Relaxed crystal structures

Ca2Rh3Ir3B4 (P2/m), relaxed in r2SCAN:
{"group": "P2/m", "cell": {"a": 5.574, "b": 2.92, "c": 9.685, "beta": 90.13}, "sites": [["Ca", "2m", 0.2506, 0, 0.2503], ["Rh", "1b", 0, 0.5, 0], ["Rh", "1e", 0.5, 0.5, 0], ["Rh", "1f", 0, 0.5, 0.5], ["Ir", "1h", 0.5, 0.5, 0.5], ["Ir", "2n", 0.249, 0.5, 0.7507], ["B", "2m", 0.2495, 0, 0.9164], ["B", "2m", 0.2508, 0, 0.5842]]}

YRh3B (Pm-3m), relaxed in PBEsol:
{"group": "Pm-3m", "cell": {"a": 4.149}, "sites": [["Y", "1a", 0, 0, 0], ["B", "1b", 0.5, 0.5, 0.5], ["Rh", "3c", 0, 0.5, 0.5]]}

ScRhB2 (Pnma), relaxed in r2SCAN:
{"group": "Pnma", "cell": {"a": 5.684, "b": 5.238, "c": 6.062}, "sites": [["Sc", "4c", 0.013, 0.25, 0.6683], ["Rh", "4c", 0.1915, 0.25, 0.1763], ["B", "8d", 0.3668, 0.0886, 0.4695]]}

ScRuB2 (Pnma), no spin, relaxed in r2SCAN:
{"group": "Pnma", "cell": {"a": 5.646, "b": 5.172, "c": 6.134}, "sites": [["Sc", "4c", 0.0113, 0.25, 0.6706], ["Ru", "4c", 0.1807, 0.25, 0.1791], ["B", "8d", 0.3586, 0.0821, 0.4668]]}
